Relaxed crystal structures

BaSi3P2S4 (C2), relaxed in r2SCAN+rVV10:
{"group": "C2", "cell": {"a": 10.811, "b": 5.17, "c": 8.424, "beta": 105.34}, "sites": [["Ba", "2a", 0, 0, 0], ["Si", "4c", 0.2761, 0.6534, 0.3562], ["Si", "2b", 0, 0.6424, 0.5], ["P", "4c", 0.1294, -0.0848, 0.4161], ["S", "4c", 0.1968, 0.4844, 0.1308], ["S", "4c", 0.9124, 0.4128, 0.2902]]}

BaSi3P4S (I212121), relaxed in r2SCAN+rVV10:
{"group": "I2_12_12_1", "cell": {"a": 10.59, "b": 14.434, "c": 5.014}, "sites": [["Ba", "4a", 0.0917, 0, 0.25], ["S", "4a", 0.6335, 0, 0.25], ["P", "8d", 0.1246, 0.1499, 0.7682], ["P", "8d", 0.8862, 0.1624, 0.2452], ["Si", "4c", 0, 0.25, 0.5462], ["Si", "4b", 0.25, 0.2419, 0], ["Si", "4b", 0.25, 0.5883, 0]]}

BaSi3P2S4 (P1), relaxed in r2SCAN+rVV10:
{"group": "P1", "cell": {"a": 6.142, "b": 6.228, "c": 6.112, "alpha": 101.47, "beta": 99.84, "gamma": 100.18}, "sites": [["Ba", "1a", 0, 0, 0], ["Si", "1a", 0.1842, 0.4246, 0.6093], ["Si", "1a", 0.5843, 0.1757, 0.4522], ["Si", "1a", 0.4588, 0.5766, 0.1939], ["S", "1a", 0.3954, 0.7026, 0.885], ["S", "1a", 0.8683, 0.4003, 0.7247], ["S", "1a", 0.7128, 0.862, 0.4127], ["P", "1a", 0.5624, 0.26, 0.1209], ["S", "1a", 0.1398, 0.5533, 0.3025], ["P", "1a", 0.2657, 0.0994, 0.5641]]}

BaSi3P2S4 (P21), relaxed in r2SCAN+rVV10:
{"group": "P2_1", "cell": {"a": 7.668, "b": 5.155, "c": 11.6, "beta": 98.11}, "sites": [["Ba", "2a", 0.293, 0.5, 0.1204], ["Si", "2a", 0.7773, 0.208, 0.1865], ["Si", "2a", 0.9125, 0.7328, 0.4003], ["Si", "2a", 0.638, 0.2316, 0.4665], ["P", "2a", 0.6827, 0.4834, 0.3185], ["P", "2a", 0.1502, 0.4724, 0.444], ["S", "2a", 0.8823, 0.4186, 0.0612], ["S", "2a", 0.5482, 0.0121, 0.1187], ["S", "2a", -0.0059, -0.0447, 0.2615], ["S", "2a", 0.4261, -0.0227, 0.3954]]}

Ba2Si6P6S5 (C2), relaxed in r2SCAN+rVV10:
{"group": "C2", "cell": {"a": 21.162, "b": 4.957, "c": 7.887, "beta": 93.99}, "sites": [["Ba", "4c", 0.0797, 0.25, 0.1474], ["Si", "4c", 0.074, -0.0265, 0.6221], ["Si", "4c", 0.1911, 0.5329, 0.5465], ["Si", "4c", 0.2283, 0.0294, 0.8424], ["P", "4c", 0.1115, 0.7438, 0.4148], ["P", "4c", 0.1457, 0.2801, 0.749], ["P", "4c", 0.2232, 0.2636, 0.3363], ["S", "4c", 0.0373, 0.8162, 0.842], ["S", "4c", 0.195, 0.7728, 0.0412], ["S", "2b", 0, 0.2379, 0.5]]}
